Relaxed structures: Li2Mg3As2Se

The amount of Sb in Li2Mg3As2Se was varied, by putting it in place of one Mg atom (9-fold site) in cells of 32 and 16 atoms. In each cell the atoms and the lattice relaxed.

Sb substituting for Mg (9-fold site) in Li2Mg3As2Se (P4/mmm), 8.33% Sb, relaxed in PBEsol (VASP):
{"group": "I4mm", "cell": {"a": 7.753, "c": 19.953}, "sites": [["As", "8c", 0.2451, 0.2451, 0.6529], ["As", "8c", 0.249, 0.249, 0.8468], ["Li", "8d", 0, 0.2471, 0.2539], ["Li", "8d", 0, 0.2501, 0.7513], ["Mg", "2a", 0, 0, 0.3676], ["Mg", "2a", 0, 0, 0.6256], ["Mg", "2a", 0, 0, 0.8699], ["Mg", "4b", 0, 0.5, 0.1303], ["Mg", "4b", 0, 0.5, 0.3714], ["Mg", "8c", 0.2478, 0.2478, 0.9917], ["Sb", "2a", 0, 0, 0.1505], ["Se", "2a", 0, 0, 0.4972], ["Se", "2a", 0, 0, 0.9973], ["Se", "4b", 0, 0.5, 0.0009]]}

Sb substituting for Mg (9-fold site) in Li2Mg3As2Se (P4/mmm), 16.7% Sb, relaxed in PBEsol (VASP):
16
Lattice="-3.88 3.88 0 -3.88 -3.88 0 0 -3.88 10.1533" pbc="T T T"
Sb -1.94 -1.94 1.824
As -3.88 -3.88 2.153
As -3.88 0 2.153
Mg -5.82 -1.94 2.569
Se -1.94 -1.94 5.143
Se -5.82 -1.94 5.163
Mg -3.88 -3.88 5.289
Mg -3.88 0 5.289
Mg -1.94 -1.94 7.667
Mg -5.82 -1.94 7.753
As -3.88 -3.88 8.216
As -3.88 0 8.216
Li -3.869 -5.82 10.024
Li -5.82 -3.869 10.024
Li -1.94 -3.891 10.024
Li -3.891 -1.94 10.024
